Relaxed surfaces of CaGa2Rh3 (P6/mmm)

Miller indices refer to the conventional cell with roughly a = 5.6 Å, c = 3.8 Å. A slab's termination, or an adsorbate's site, needn't be the most stable one. Unless it was free, the lattice is the bulk crystal's, which may come from another functional.

A (10-10) slab (3 Ca, 6 Ga and 9 Rh atoms), relaxed in r2SCAN with the first 6 atoms held:
18
Lattice="3.7906 0 0 0 5.5871 0 0 0 27.9229" pbc="T T F"
Ga 0 0 12.349
Rh 1.895 1.397 13.155
Rh 1.895 4.19 13.155
Ga 0 2.794 13.961
Ca 0 0 15.574
Rh 1.895 2.794 15.574
Ga 0 2.794 7.617
Rh 1.895 1.481 8.491
Rh 1.895 4.106 8.491
Ga 0 0 8.966
Rh 1.895 0 10.732
Ca 0 2.794 10.789
Ga 0 2.794 17.149
Rh 1.895 1.392 18.008
Rh 1.895 4.195 18.008
Ga 0 0 18.877
Ca 0 2.794 20.16
Rh 1.895 0 20.401

A (10-10) slab (6 Ca, 12 Ga and 18 Rh atoms), relaxed in r2SCAN:
36
Lattice="6.7517 0 0 2.4953 6.2736 0 0 0 29.5358" pbc="T T F"
Rh 7.995 3.155 7.642
Ca 4.63 3.142 8.035
Ga 2.131 1.403 9.06
Ga 7.105 4.864 9.125
Rh 4.384 0.859 10.018
Rh 6.798 2.462 9.956
Rh 2.459 3.796 9.958
Rh 4.842 5.436 10.02
Ga 9.23 6.266 10.435
Ga 4.637 3.149 10.983
Rh 5.764 1.443 12.328
Ca 2.21 1.551 12.307
Rh 3.468 4.827 12.333
Ca 7.004 4.752 12.424
Ga 4.581 3.113 13.834
Ga 0.041 0.027 14.086
Rh 6.801 2.425 14.742
Rh 4.532 0.784 14.768
Rh 2.404 3.921 14.768
Rh 4.758 5.417 14.794
Ga 2.271 1.542 15.449
Ga 6.978 4.729 15.701
Ca 4.554 3.09 17.112
Ca 0.101 0.017 17.229
Rh 3.3 0.126 17.208
Rh 1.339 3.015 17.203
Ga 6.922 4.693 18.553
Ga 2.329 1.577 19.101
Rh 4.679 0.709 19.518
Rh 6.717 2.406 19.516
Rh 2.348 4.046 19.578
Rh 4.761 5.38 19.579
Ga 4.454 2.978 20.411
Ga 0.181 0.166 20.476
Ca 6.928 4.7 21.501
Rh 3.563 4.687 21.894

A (11-21) slab (10 Ca, 20 Ga and 30 Rh atoms), relaxed in r2SCAN:
60
Lattice="6.7517 0 0 0.3671 13.4983 0 0 0 26.2642" pbc="T T F"
Rh 6.578 0.172 7.804
Ga 2.128 0.028 8.533
Ga 6.841 4.648 8.538
Ga 2.337 6.819 8.558
Ga 7.009 11.357 8.55
Rh 0.942 2.285 8.762
Ca 4.487 2.341 8.814
Rh 4.665 5.721 8.753
Rh 1.282 8.993 8.77
Rh 4.821 12.607 8.79
Ca 4.683 9.057 8.913
Rh 2.307 4.599 9.593
Rh 2.498 11.282 9.63
Rh 3.213 0.226 10.844
Ca 6.651 0.117 10.918
Ga 2.11 2.466 10.893
Rh 6.631 3.567 10.851
Ga 4.419 4.721 10.927
Rh 3.339 6.948 10.878
Rh 6.825 10.33 10.861
Ga 4.599 11.453 10.929
Ca 6.836 6.837 10.977
Ga 2.279 9.206 10.958
Rh 4.367 2.453 11.966
Rh 4.558 9.189 11.997
Ga 4.233 0.236 13.129
Rh 2.043 1.404 13.12
Ga 6.584 2.522 13.123
Ca 2.128 4.751 13.132
Rh 5.504 4.751 13.132
Ga 4.424 6.98 13.141
Rh 2.213 8.098 13.144
Ga 6.775 9.266 13.135
Ca 2.312 11.5 13.132
Rh 5.688 11.5 13.132
Rh 6.45 0.313 14.267
Rh 6.641 7.049 14.298
Ga 1.977 0.296 15.306
Ca 4.172 2.665 15.287
Ga 6.589 4.781 15.337
Ca 4.357 9.384 15.346
Ga 6.776 11.547 15.336
Rh 0.918 2.554 15.387
Rh 4.377 5.935 15.413
Ga 2.146 7.035 15.372
Rh 1.044 9.275 15.42
Rh 4.551 12.671 15.403
Rh 2.125 11.718 16.635
Rh 1.95 4.902 16.671
Ca 6.325 0.445 17.351
Ca 6.521 7.161 17.45
Rh 2.974 0.509 17.495
Rh 6.343 3.781 17.511
Rh 3.315 7.217 17.503
Rh 6.555 10.394 17.474
Ga 1.919 2.683 17.706
Ga 4.167 4.854 17.726
Ga 2.129 9.473 17.732
Ga 4.366 11.643 17.714
Rh 4.43 9.33 18.461

A (20-21) slab (12 Ca, 24 Ga and 36 Rh atoms), relaxed in r2SCAN:
72
Lattice="9.4176 0 0 -3.3147 10.6713 0 0 0 27.2561" pbc="T T F"
Ca 6.041 10.665 7.919
Ga 3.086 3.873 8.131
Ga 1.536 9.268 8.076
Rh 0.834 3.102 8.624
Rh 6.265 0.564 8.709
Rh 5.328 2.993 8.707
Rh 4.427 5.896 8.71
Ga 6.246 7.616 8.732
Rh 3.824 8.417 8.718
Rh -0.772 8.615 8.673
Ga 7.771 2.592 8.763
Ca 3.229 0.972 9.677
Ca 1.354 6.297 9.662
Ga 6.213 4.849 10.002
Ga 4.365 10.149 10.379
Rh -0.162 1.417 10.515
Rh -2.671 9.409 10.497
Rh 2.02 9.374 10.529
Rh -0.888 4.107 10.596
Rh 3.773 4.114 10.602
Rh -1.734 6.774 10.58
Ga 1.45 3.307 10.934
Ga -0.323 8.75 11.028
Ca 6.179 1.985 11.647
Ca 4.522 7.195 11.568
Ga 1.418 0.42 12.172
Ga -0.3 5.774 12.377
Rh 6.762 5.032 12.506
Rh 2.967 2.343 12.618
Rh 2.065 5.053 12.593
Rh 1.274 7.68 12.605
Rh 0.485 10.428 12.636
Rh 5.207 10.4 12.665
Ga 2.821 9.624 12.852
Ga 4.414 4.322 12.972
Ca -0.197 2.816 13.607
Ca -1.987 8.206 13.649
Ga 2.82 6.7 14.284
Ga 4.413 1.399 14.404
Rh 2.027 0.622 14.591
Rh 6.749 0.595 14.62
Rh 4.267 8.68 14.638
Rh 5.96 3.342 14.651
Rh 0.472 5.99 14.75
Rh 5.169 5.969 14.663
Ga 7.534 5.248 14.88
Ga 5.816 10.602 15.084
Ca 1.054 9.037 15.609
Ca 2.712 3.828 15.688
Ga 7.557 2.273 16.228
Ga 5.784 7.715 16.322
Rh 5.214 1.649 16.727
Rh -0.45 4.249 16.676
Rh -1.296 6.916 16.661
Rh 3.461 6.909 16.654
Rh -2.022 9.605 16.741
Rh 0.487 1.614 16.759
Ga 2.869 0.874 16.877
Ga 1.021 6.173 17.254
Ca 5.88 4.726 17.595
Ca 4.005 10.051 17.579
Rh 3.41 2.606 18.538
Ga 0.988 3.407 18.524
Rh 2.807 5.127 18.546
Rh 1.906 8.03 18.549
Ga -0.537 8.431 18.493
Rh 0.969 10.458 18.547
Rh 8.006 2.408 18.583
Rh 6.4 7.921 18.632
Ga 4.148 7.15 19.125
Ga 5.698 1.755 19.18
Ca 1.193 0.358 19.337

A (30-31) slab (14 Ca, 28 Ga and 42 Rh atoms), relaxed in r2SCAN:
84
Lattice="11.1743 0 0 2.7936 12.3585 0 0 0 25.4088" pbc="T T F"
Rh 2.796 1.803 7.696
Ga 2.815 7.576 8.175
Ga 8.352 7.605 8.156
Ga 5.581 11.736 8.183
Rh 12.476 9.548 8.426
Rh 4.286 9.583 8.43
Rh 6.878 9.591 8.435
Rh 9.872 9.559 8.429
Ga 11.179 11.681 8.413
Ca 5.467 3.501 8.565
Ca 11.295 3.46 8.557
Rh 2.791 5.312 9.036
Rh 8.381 5.351 9.03
Ga 2.78 11.18 9.495
Ga 8.389 11.176 9.508
Ga 8.376 2.906 9.639
Rh 4.201 0.858 9.748
Rh 1.392 0.853 9.756
Rh 7.032 0.859 9.826
Rh 9.729 0.863 9.829
Ga 2.796 2.912 9.823
Ca 11.167 7.13 9.882
Ca 5.592 7.165 9.902
Rh 2.78 8.741 10.477
Rh 8.396 8.726 10.476
Rh 6.972 4.276 11.178
Rh 9.786 4.271 11.176
Ga 2.796 6.377 11.21
Ga 8.378 6.354 11.224
Ca 5.582 10.55 11.217
Ga 5.559 2.226 11.335
Ga 11.203 2.219 11.338
Rh 1.39 4.315 11.261
Rh 4.197 4.317 11.265
Ca 11.181 10.486 11.283
Rh 2.774 12.156 11.886
Rh 8.405 12.168 11.886
Ca 2.794 1.594 12.704
Ca 8.381 1.594 12.704
Ga 5.621 5.73 12.719
Ga 11.139 5.711 12.728
Rh 4.19 7.773 12.704
Rh 6.993 7.795 12.702
Rh 9.777 7.773 12.704
Rh 12.562 7.751 12.707
Ga 2.76 9.816 12.69
Ga 8.416 9.835 12.68
Rh 5.607 3.39 13.523
Rh 11.15 3.378 13.523
Ga 5.559 0.968 14.071
Ga 11.202 0.962 14.073
Ca 8.374 5.06 14.126
Rh 4.184 11.228 14.144
Rh 6.99 11.231 14.148
Ca 2.798 4.996 14.191
Ga 5.585 9.169 14.199
Ga 11.177 9.192 14.185
Rh 9.769 11.274 14.233
Rh 12.583 11.27 14.231
Rh 5.601 6.805 14.932
Rh 11.159 6.82 14.933
Ca 2.788 8.38 15.507
Ca 8.388 8.415 15.527
Ga 2.791 0.275 15.585
Rh 7.032 2.325 15.58
Rh 9.73 2.328 15.582
Rh 1.386 2.329 15.661
Rh 4.195 2.334 15.653
Ga 8.385 0.281 15.77
Ga 5.6 4.366 15.914
Ga 11.166 4.37 15.901
Rh 5.59 10.233 16.373
Rh 11.174 10.195 16.378
Ca 2.914 12.045 16.844
Ca 8.259 12.086 16.851
Ga 8.376 3.865 16.996
Rh 1.503 5.954 16.974
Rh 4.094 5.963 16.979
Rh 7.079 5.998 16.983
Rh 9.683 5.986 16.98
Ga 2.799 3.81 17.225
Ga 5.566 7.97 17.234
Ga 11.203 7.941 17.253
Rh 2.791 1.384 17.713

A (21-31) slab (14 Ca, 28 Ga and 42 Rh atoms), relaxed in r2SCAN:
84
Lattice="9.4176 0 0 -2.7883 13.2123 0 0 0 26.55" pbc="T T F"
Rh 6.314 10.893 7.694
Ga 6.47 6.535 7.819
Ga 4.995 12.911 7.75
Rh 4.188 6.866 8.433
Rh 0.662 0.234 8.532
Rh 5.538 0.22 8.469
Ca 4.681 3.608 8.585
Rh -0.677 6.914 8.564
Ca 3.453 10.152 8.578
Ga 1.757 7.405 8.709
Ga 3.079 0.777 8.774
Rh 1.484 2.616 9.275
Ga 0.015 4.694 9.286
Rh 0.144 9.232 9.321
Ga -1.296 11.275 9.273
Rh 2.388 5.28 9.861
Rh 7.085 5.38 9.948
Rh 1.031 11.877 9.879
Rh 5.681 11.901 10.042
Ca 7.887 1.874 10.133
Ca 6.466 8.637 10.129
Ga 4.7 5.919 10.589
Ga 3.338 12.527 10.634
Rh 4.571 1.259 10.788
Rh 3.169 7.872 10.787
Ga 3.01 3.187 11.104
Ga 1.65 9.821 11.126
Rh 0.644 3.718 11.545
Rh 5.41 3.739 11.55
Ca 1.479 0.389 11.63
Ca 0.096 7.035 11.623
Rh -0.721 10.402 11.607
Rh 4.036 10.354 11.617
Ga 7.734 4.343 12.118
Ga 6.359 10.992 12.213
Rh 6.26 6.303 12.445
Rh 4.843 12.905 12.548
Ga 4.698 8.228 12.744
Ga 6.091 1.647 12.767
Rh 3.749 2.254 13.275
Rh 8.457 2.254 13.275
Ca 3.052 5.547 13.26
Rh 2.354 8.86 13.275
Rh 7.063 8.86 13.275
Ca 1.657 12.173 13.29
Ga 1.406 2.861 13.783
Ga 0.011 9.492 13.806
Rh -0.134 4.815 14.002
Rh -1.551 11.417 14.105
Ga 7.768 6.728 14.337
Ga 9.18 0.165 14.432
Ca 6.019 4.119 14.92
Rh 5.43 7.318 14.943
Rh 0.673 7.366 14.933
Ca 4.613 10.685 14.927
Rh 2.087 0.769 15
Rh 6.853 0.789 15.005
Ga 4.487 1.321 15.446
Ga 3.058 7.898 15.424
Rh 2.927 3.249 15.762
Rh 1.54 9.848 15.763
Ga 1.37 5.193 15.916
Ga 0.008 11.801 15.961
Ca -0.39 2.634 16.417
Ca -1.757 9.083 16.421
Rh -0.972 5.819 16.508
Rh -2.376 12.34 16.602
Rh 3.678 5.843 16.671
Rh 2.321 12.44 16.689
Rh 4.565 8.488 17.229
Rh 6.013 1.891 17.275
Ga 6.004 6.445 17.277
Ga 4.693 13.026 17.264
Ga 4.418 3.731 17.776
Ga 2.952 10.315 17.841
Ca 2.816 0.9 17.965
Rh 6.835 4.274 18.018
Ca 1.256 7.568 17.971
Rh 5.385 10.806 17.986
Rh 1.96 4.287 18.081
Rh 0.521 10.854 18.117
Ga -1.761 11.185 18.731
Ga -0.286 4.809 18.799
Rh 7.813 6.827 18.856

A (10-11) slab (10 Ca, 20 Ga and 30 Rh atoms), relaxed in r2SCAN:
60
Lattice="5.5871 0 0 0 12.2932 0 0 0 29.9398" pbc="T T F"
Rh 2.794 1.147 7.713
Ga 0 9.948 7.946
Ga 2.794 3.518 8.029
Rh 1.403 11.604 9.024
Rh 4.184 11.604 9.024
Ca 0 2.255 9.076
Rh 1.314 5.201 9.11
Rh 4.273 5.201 9.11
Ca 2.794 8.81 9.285
Ga 0 7.159 9.878
Ga 2.794 1.071 10.089
Rh 0 9.586 10.398
Rh 2.794 3.483 10.586
Ga 2.794 5.96 10.906
Ga 0 12.023 11.018
Rh 1.413 7.779 11.902
Rh 4.174 7.779 11.902
Rh 1.338 1.63 12.01
Rh 4.249 1.63 12.01
Ca 0 4.66 11.974
Ca 2.794 10.965 12.143
Ga 0 9.556 12.938
Ga 2.794 3.379 13.019
Rh 2.794 5.854 13.428
Rh 0 11.978 13.516
Ga 2.794 8.296 13.912
Ga 0 2.115 14.04
Ca 0 6.982 14.871
Rh 1.397 3.94 14.97
Rh 4.19 3.94 14.97
Rh 1.397 10.086 14.97
Rh 4.19 10.086 14.97
Ca 2.794 0.898 15.069
Ga 2.794 5.765 15.899
Ga 0 11.876 16.028
Rh 2.794 8.195 16.423
Rh 0 2.026 16.512
Ga 0 4.5 16.921
Ga 2.794 10.617 17.002
Ca 0 9.208 17.797
Rh 1.456 6.249 17.929
Rh 4.131 6.249 17.929
Rh 1.381 0.1 18.038
Rh 4.206 0.1 18.038
Ca 2.794 3.219 17.965
Ga 2.794 8.15 18.921
Ga 0 1.92 19.034
Rh 0 4.397 19.354
Rh 2.794 10.586 19.542
Ga 0 6.808 19.851
Ga 2.794 0.72 20.062
Ca 0 11.363 20.655
Rh 1.48 2.679 20.83
Rh 4.108 2.679 20.83
Ca 2.794 5.624 20.864
Rh 1.391 8.569 20.915
Rh 4.197 8.569 20.915
Ga 0 4.362 21.911
Ga 2.794 10.224 21.994
Rh 0 6.733 22.227

A (11-20) slab (5 Ca, 10 Ga and 15 Rh atoms), relaxed in r2SCAN:
30
Lattice="3.7906 0 0 0 9.6772 0 0 0 28.9878" pbc="T T F"
Rh 1.895 7.464 7.651
Ga 0 6.446 8.722
Ga 0 3.314 8.976
Rh 1.895 4.874 9.039
Ca 0 9.555 9.088
Rh 1.895 2.427 10.259
Rh 1.895 7.251 10.304
Ga 0 1.598 11.688
Ca 0 4.851 11.715
Ga 0 8.018 11.724
Rh 1.895 9.655 11.666
Rh 1.895 2.387 13.092
Rh 1.895 7.202 13.083
Ga 0 3.203 14.494
Rh 1.895 4.816 14.494
Ga 0 6.432 14.494
Ca 0 9.654 14.494
Rh 1.895 2.387 15.896
Rh 1.895 7.202 15.905
Ga 0 1.598 17.3
Ca 0 4.851 17.273
Ga 0 8.018 17.263
Rh 1.895 9.655 17.322
Rh 1.895 2.427 18.729
Rh 1.895 7.251 18.684
Rh 1.895 4.874 19.949
Ca 0 9.555 19.899
Ga 0 3.314 20.012
Ga 0 6.446 20.266
Rh 1.895 7.464 21.337

A (21-30) slab (12 Ca, 24 Ga and 36 Rh atoms), relaxed in r2SCAN with the first 28 atoms held:
72
Lattice="7.5812 0 0 0 14.7822 0 0 0 25.9929" pbc="T T F"
Ca 0 1.056 11.168
Ca 3.791 1.056 11.168
Rh 1.895 8.447 11.168
Rh 5.686 8.447 11.168
Ga 0 12.67 11.777
Ga 3.791 12.67 11.777
Rh 1.895 3.696 12.082
Rh 5.686 3.696 12.082
Rh 1.895 11.087 12.082
Rh 5.686 11.087 12.082
Ga 0 9.503 12.387
Ga 3.791 9.503 12.387
Ca 0 6.335 12.996
Ca 3.791 6.335 12.996
Rh 1.895 13.726 12.996
Rh 5.686 13.726 12.996
Ga 0 3.168 13.606
Ga 3.791 3.168 13.606
Rh 1.895 1.584 13.911
Rh 5.686 1.584 13.911
Rh 1.895 8.975 13.911
Rh 5.686 8.975 13.911
Ga 0 0 14.216
Ga 3.791 0 14.216
Rh 1.895 4.223 14.825
Rh 5.686 4.223 14.825
Ca 0 11.615 14.825
Ca 3.791 11.615 14.825
Rh 1.869 12.469 7.75
Ca 0.024 5.298 7.956
Ga 0.011 1.918 8.141
Ga 3.779 2.138 8.262
Rh 1.96 0.478 8.513
Rh 5.799 8.03 8.508
Rh 1.786 8.139 8.517
Rh 5.627 0.528 8.6
Ga 3.826 13.62 8.614
Ga 7.558 13.731 8.646
Rh 1.791 3.065 9.379
Rh 5.791 3.087 9.364
Ca 3.669 10.524 9.479
Ca 0.039 10.562 9.469
Ga 3.781 7.35 9.716
Ga 0.006 7.448 9.995
Rh 5.689 13.209 10.203
Rh 1.88 5.831 10.277
Rh 5.701 5.83 10.259
Rh 1.895 13.192 10.283
Ga 3.791 4.24 10.377
Ga 7.579 4.243 10.66
Ga 3.789 8.428 15.333
Ga 0.001 8.431 15.616
Rh 1.91 6.841 15.734
Rh 5.67 6.84 15.716
Rh 5.685 14.261 15.71
Rh 1.898 14.244 15.79
Ga 3.797 5.223 15.998
Ga 7.572 5.32 16.276
Ca 3.83 2.108 16.524
Ca 7.459 2.147 16.514
Rh 2.001 9.583 16.629
Rh 5.581 9.606 16.614
Ga 3.768 13.722 17.347
Rh 1.836 12.143 17.393
Ga 0.035 13.833 17.379
Rh 5.577 4.532 17.476
Rh 2.009 4.641 17.485
Rh 5.751 12.193 17.48
Ga 7.57 10.533 17.731
Ga 3.802 10.752 17.852
Ca 3.814 7.373 18.037
Rh 5.66 0.201 18.243
